Relaxed point defects in Y3Ir7B2 (R-3m)

Each is one defect in a periodic cell, named by the atoms that it adds and removes. Nearby atoms may have rearranged, and its site needn't be the most stable one. Unless it was free, the lattice is the bulk crystal's, which may come from another functional.

One Y vacancy (B8Ir28Y11), relaxed in r2SCAN:
47
Lattice="-5.3857 -3.1094 7.4958 0 6.2189 7.4958 -5.3857 3.1094 -7.4958" pbc="T T T"
Y -5.386 3.109 -7.173
Ir -6.74 2.327 -1.453
Ir -4.031 2.327 -1.453
Ir -5.386 4.673 -1.453
B -8.141 1.519 -0.015
B -2.63 1.519 -0.015
B -5.386 6.291 -0.015
B -5.386 3.109 0.081
Ir -7.997 -0.023 1.52
Ir -2.775 -0.023 1.52
Ir -9.404 2.415 1.52
Ir -1.367 2.415 1.52
Ir -6.793 6.937 1.52
Ir -3.978 6.937 1.52
Ir -6.742 2.326 1.584
Ir -4.029 2.326 1.584
Ir -5.386 4.676 1.584
Y -5.386 0.072 3.262
Y -8.016 4.628 3.262
Y -2.755 4.628 3.262
Ir -5.386 3.109 3.716
Y -8.498 1.313 4.137
Y -2.274 1.313 4.137
Y -5.386 6.703 4.137
Ir -5.386 1.569 5.878
Ir -6.72 3.88 5.878
Ir -4.051 3.88 5.878
Ir -6.721 -0.794 5.953
Ir -4.051 -0.794 5.953
Ir -9.434 3.905 5.953
Ir -1.337 3.905 5.953
Ir -8.099 6.218 5.953
Ir -2.672 6.218 5.953
Y -8.017 1.59 7.449
Y -2.755 1.59 7.449
B -5.386 3.109 7.41
Y -5.386 6.148 7.449
B -5.386 0.07 7.503
B -8.018 4.629 7.503
B -2.753 4.629 7.503
Ir -5.386 1.571 9.059
Ir -6.718 3.879 9.059
Ir -4.053 3.879 9.059
Ir -5.386 0.085 11.24
Ir -8.005 4.622 11.24
Ir -2.767 4.622 11.24
Y -5.386 3.109 11.863
